Relaxed structures: I-42d CuBS2(110) on P-6m2 InSe(0001)

3 cells of CuBS2(110) on 7 of InSe(0001), with [1-10] along [1-100]; the film is strained by +4.2% and −0.9% in the plane and −1.3% along its normal. The learned potential PET-MAD placed the film on the substrate, for up to three pairs of terminations. DFT then relaxed up to 6 Å on each side of the interface, with the rest of the substrate held and the rest of the film rigid, and the same atoms of each slab alone.

The interface (33 B, 33 Cu, 56 In, 66 S and 56 Se atoms), relaxed in r2SCAN+rVV10:
244
Lattice="0 6.9732 0 -14.0909 -3.4866 0 0 0 64.8" pbc="T T F"
Se -14.086 -3.48 6.59
Se -12.073 0.007 6.59
Se -8.047 0.007 6.59
Se -4.021 0.007 6.59
Se -10.06 3.493 6.59
Se -6.034 3.493 6.59
Se -2.008 3.493 6.59
In -14.086 -1.156 7.862
In -10.06 -1.156 7.862
In -6.034 -1.156 7.862
In -12.073 2.331 7.862
In -8.047 2.331 7.862
In -4.021 2.331 7.862
In -2.008 5.817 7.862
In -10.065 -1.162 10.651
In -6.039 -1.162 10.651
In -12.078 2.324 10.651
In -8.052 2.324 10.651
In -4.026 2.324 10.651
In 0 2.324 10.651
In -2.013 5.811 10.651
Se -12.078 0 11.919
Se -8.052 0 11.919
Se -4.026 0 11.919
Se 0 0 11.919
Se -10.065 3.487 11.919
Se -6.039 3.487 11.919
Se -2.013 3.487 11.919
Se -12.078 -2.324 15.041
Se -10.065 1.162 15.041
Se -6.039 1.162 15.041
Se -2.013 1.162 15.041
Se -8.052 4.649 15.041
Se -4.026 4.649 15.041
Se 0 4.649 15.041
In -12.078 0 16.309
In -8.052 0 16.309
In -4.026 0 16.309
In 0 0 16.309
In -10.065 3.487 16.309
In -6.039 3.487 16.309
In -2.013 3.487 16.309
In -12.078 0 19.096
In -8.052 0 19.096
In -4.026 0 19.096
In 0 0 19.096
In -10.065 3.487 19.096
In -6.039 3.487 19.096
In -2.013 3.487 19.096
Se -12.078 -2.324 20.364
Se -10.065 1.162 20.364
Se -6.039 1.162 20.364
Se -2.013 1.162 20.364
Se -8.052 4.649 20.364
Se -4.026 4.649 20.364
Se 0 4.649 20.364
Se -12.078 0 23.486
Se -8.052 0 23.486
Se -4.026 0 23.486
Se 0 0 23.486
Se -10.065 3.487 23.486
Se -6.039 3.487 23.486
Se -2.013 3.487 23.486
In -10.065 -1.162 24.754
In -6.039 -1.162 24.754
In -12.078 2.324 24.754
In -8.052 2.324 24.754
In -4.026 2.324 24.754
In 0 2.324 24.754
In -2.013 5.811 24.754
In -10.065 -1.162 27.542
In -6.039 -1.162 27.542
In -12.078 2.324 27.542
In -8.052 2.324 27.542
In -4.026 2.324 27.542
In 0 2.324 27.542
In -2.013 5.811 27.542
Se -12.078 0 28.81
Se -8.052 0 28.81
Se -4.026 0 28.81
Se 0 0 28.81
Se -10.065 3.487 28.81
Se -6.039 3.487 28.81
Se -2.013 3.487 28.81
Se -12.078 -2.324 31.931
Se -10.065 1.162 31.931
Se -6.039 1.162 31.931
Se -2.013 1.162 31.931
Se -8.052 4.649 31.931
Se -4.026 4.649 31.931
Se 0 4.649 31.931
In -12.074 -0.007 33.184
In -8.056 -0.005 33.19
In -4.023 -0.001 33.191
In -0.001 0.004 33.206
In -10.067 3.493 33.202
In -6.036 3.489 33.201
In -2.017 3.484 33.194
In -12.061 -0.044 35.957
In -8.063 -0.03 35.969
In -4.019 -0.009 35.973
In -0.002 0.004 36.004
In -10.076 3.506 35.996
In -6.028 3.479 35.993
In -2.022 3.456 35.98
Se -14.071 1.12 37.183
Se -6.056 1.133 37.208
Se -10.071 1.17 37.213
Se -12.092 -2.329 37.302
Se -2.03 1.154 37.283
Se -8.038 4.63 37.27
Se -4.007 4.657 37.265
S -9.807 -0.728 40.03
S -0.43 6.301 40.045
S -5.117 2.793 40.055
S -5.359 -0.246 40.62
S -10.05 3.226 40.614
S -0.669 3.261 40.609
Cu -13.726 -2.216 40.706
Cu -9.055 1.217 40.728
Cu -4.319 4.743 40.693
B -9.13 -2.094 40.955
B -13.85 1.435 40.959
B -4.447 1.413 40.961
Cu -10.931 -0.605 41.994
S -12.254 1.328 41.967
S -2.853 1.326 41.971
Cu -6.235 2.866 42.015
S -7.548 4.8 41.978
Cu -1.536 6.367 42.009
B -6.45 -0.557 42.183
B -11.149 2.935 42.177
B -1.753 2.939 42.177
S -12.261 -2.437 42.373
S -7.569 1.04 42.376
S -2.869 4.536 42.375
S -5.244 -0.713 43.746
S -9.944 2.773 43.744
S -0.547 2.776 43.742
B -13.447 -2.254 43.917
Cu -13.454 1.196 43.903
B -8.752 1.228 43.919
Cu -4.059 1.194 43.902
Cu -8.761 4.681 43.904
B -4.054 4.717 43.918
S -9.919 -0.347 44.072
S -5.216 3.139 44.077
S -0.52 6.628 44.076
S -12.268 -2.092 45.468
S -7.571 1.395 45.468
S -2.874 4.882 45.468
B -11.096 -0.528 45.647
Cu -6.403 -0.528 45.649
Cu -11.1 2.958 45.649
B -6.399 2.959 45.647
Cu -1.706 2.958 45.649
B -1.702 6.445 45.647
S -12.271 1.035 45.824
S -2.877 1.035 45.824
S -7.574 4.521 45.824
S -9.922 -0.71 47.206
S -5.225 2.777 47.206
S -0.528 6.263 47.206
Cu -13.446 -2.275 47.381
B -13.446 1.215 47.382
Cu -8.749 1.212 47.381
B -4.052 1.215 47.382
B -8.749 4.701 47.382
Cu -4.052 4.698 47.381
S -5.221 -0.351 47.56
S -9.918 3.135 47.56
S -0.524 3.135 47.56
S -12.268 1.395 48.939
S -2.874 1.395 48.939
S -7.571 4.882 48.939
Cu -11.1 -0.528 49.121
B -6.399 -0.528 49.119
B -11.096 2.959 49.119
Cu -6.403 2.958 49.121
B -1.702 2.959 49.119
Cu -1.706 6.445 49.121
S -12.271 -2.452 49.295
S -7.574 1.035 49.295
S -2.877 4.521 49.295
S -5.225 -0.71 50.678
S -9.922 2.777 50.678
S -0.528 2.777 50.678
B -13.446 -2.272 50.853
Cu -13.446 1.212 50.852
B -8.749 1.215 50.853
Cu -4.052 1.212 50.852
Cu -8.749 4.698 50.852
B -4.052 4.701 50.853
S -9.918 -0.351 51.032
S -5.221 3.135 51.032
S -0.524 6.622 51.032
S -12.268 -2.092 52.411
S -7.571 1.395 52.411
S -2.874 4.882 52.411
B -11.096 -0.528 52.59
Cu -6.403 -0.528 52.593
Cu -11.1 2.958 52.593
B -6.399 2.959 52.59
Cu -1.706 2.958 52.593
B -1.702 6.445 52.59
S -12.271 1.035 52.767
S -2.877 1.035 52.767
S -7.574 4.521 52.767
S -9.913 -0.707 54.16
S -5.216 2.779 54.16
S -0.519 6.266 54.16
Cu -13.457 -2.25 54.324
B -13.444 1.208 54.314
Cu -8.76 1.237 54.324
B -4.05 1.208 54.314
B -8.747 4.694 54.314
Cu -4.063 4.723 54.324
S -5.244 -0.336 54.498
S -9.941 3.151 54.498
S -0.547 3.151 54.498
S -12.255 1.386 55.85
S -2.861 1.386 55.85
S -7.558 4.872 55.85
B -6.451 -0.506 56.062
B -11.148 2.981 56.062
B -1.754 2.981 56.062
Cu -10.903 -0.435 56.228
Cu -6.206 3.052 56.228
Cu -1.509 6.538 56.228
S -12.256 -2.378 56.268
S -7.559 1.109 56.268
S -2.862 4.596 56.268
B -13.822 -2.457 57.314
B -9.125 1.029 57.314
B -4.428 4.516 57.314
Cu -13.773 1.213 57.448
Cu -4.379 1.213 57.448
Cu -9.076 4.7 57.448
S -5.362 -0.801 57.63
S -10.058 2.686 57.63
S -0.664 2.686 57.63
S -9.805 -0.343 58.22
S -5.108 3.144 58.22
S -0.411 6.63 58.22

The strained slab of I-42d CuBS2(110) alone (33 B, 33 Cu and 66 S atoms), relaxed in r2SCAN+rVV10:
132
Lattice="0 6.9732 0 -14.0909 -3.4866 0 0 0 32" pbc="T T F"
S -9.8 -0.721 6.869
S -5.103 2.765 6.869
S -0.406 6.252 6.869
S -5.363 -0.261 7.501
S -10.06 3.226 7.501
S -0.666 3.226 7.501
Cu -13.769 -2.28 7.641
Cu -9.072 1.206 7.64
Cu -4.375 4.693 7.641
B -9.143 -2.082 7.823
B -13.84 1.405 7.823
B -4.447 1.405 7.823
Cu -10.909 -0.616 8.852
S -12.255 1.316 8.855
S -2.861 1.316 8.855
Cu -6.212 2.871 8.852
S -7.558 4.803 8.855
Cu -1.514 6.357 8.852
B -6.453 -0.559 9.064
B -11.15 2.928 9.064
B -1.756 2.928 9.064
S -12.261 -2.441 9.259
S -7.564 1.046 9.259
S -2.866 4.532 9.259
S -5.248 -0.715 10.629
S -9.945 2.771 10.629
S -0.551 2.772 10.629
B -13.448 -2.256 10.801
Cu -13.46 1.194 10.787
B -8.751 1.231 10.801
Cu -4.066 1.194 10.788
Cu -8.763 4.681 10.788
B -4.054 4.717 10.801
S -9.919 -0.347 10.95
S -5.221 3.14 10.95
S -0.525 6.626 10.95
S -12.271 -2.093 12.349
S -7.574 1.393 12.349
S -2.877 4.88 12.349
B -11.099 -0.53 12.528
Cu -6.405 -0.53 12.53
Cu -11.102 2.957 12.53
B -6.402 2.957 12.528
Cu -1.708 2.957 12.53
B -1.705 6.444 12.528
S -12.273 1.033 12.705
S -2.879 1.033 12.705
S -7.576 4.52 12.705
S -9.925 -0.711 14.087
S -5.228 2.775 14.087
S -0.531 6.262 14.087
Cu -13.448 -2.277 14.262
B -13.448 1.213 14.263
Cu -8.752 1.21 14.262
B -4.054 1.213 14.263
B -8.751 4.7 14.263
Cu -4.055 4.697 14.262
S -5.224 -0.353 14.441
S -9.921 3.134 14.441
S -0.527 3.134 14.441
S -12.271 1.393 15.821
S -2.877 1.393 15.821
S -7.574 4.88 15.821
Cu -11.102 -0.53 16.002
B -6.402 -0.53 16
B -11.099 2.957 16
Cu -6.405 2.957 16.002
B -1.705 2.957 16
Cu -1.708 6.443 16.002
S -12.273 -2.454 16.177
S -7.576 1.033 16.177
S -2.879 4.52 16.177
S -5.228 -0.711 17.559
S -9.925 2.775 17.559
S -0.531 2.775 17.559
B -13.448 -2.273 17.735
Cu -13.448 1.21 17.734
B -8.751 1.213 17.735
Cu -4.055 1.21 17.734
Cu -8.752 4.697 17.734
B -4.054 4.7 17.735
S -9.921 -0.353 17.913
S -5.224 3.134 17.913
S -0.527 6.62 17.913
S -12.271 -2.093 19.292
S -7.574 1.393 19.292
S -2.877 4.88 19.292
B -11.099 -0.53 19.472
Cu -6.405 -0.53 19.474
Cu -11.102 2.957 19.474
B -6.402 2.957 19.472
Cu -1.708 2.957 19.474
B -1.705 6.444 19.472
S -12.273 1.033 19.648
S -2.879 1.033 19.648
S -7.576 4.52 19.648
S -9.916 -0.709 21.042
S -5.219 2.778 21.042
S -0.522 6.264 21.042
Cu -13.459 -2.252 21.205
B -13.447 1.206 21.196
Cu -8.762 1.235 21.205
B -4.053 1.206 21.196
B -8.75 4.693 21.196
Cu -4.065 4.722 21.205
S -5.247 -0.338 21.38
S -9.944 3.149 21.38
S -0.55 3.149 21.38
S -12.258 1.384 22.731
S -2.864 1.384 22.731
S -7.561 4.871 22.731
B -6.453 -0.507 22.943
B -11.15 2.979 22.943
B -1.756 2.979 22.943
S -12.258 -2.379 23.149
Cu -10.906 -0.437 23.11
S -7.561 1.107 23.149
Cu -6.209 3.05 23.11
S -2.864 4.594 23.149
Cu -1.512 6.537 23.11
B -13.825 -2.459 24.195
B -9.128 1.028 24.195
B -4.431 4.514 24.195
Cu -13.776 1.211 24.329
Cu -4.382 1.211 24.329
Cu -9.079 4.698 24.329
S -5.364 -0.802 24.511
S -10.061 2.684 24.511
S -0.667 2.684 24.511
S -9.807 -0.345 25.101
S -5.111 3.142 25.101
S -0.413 6.629 25.101
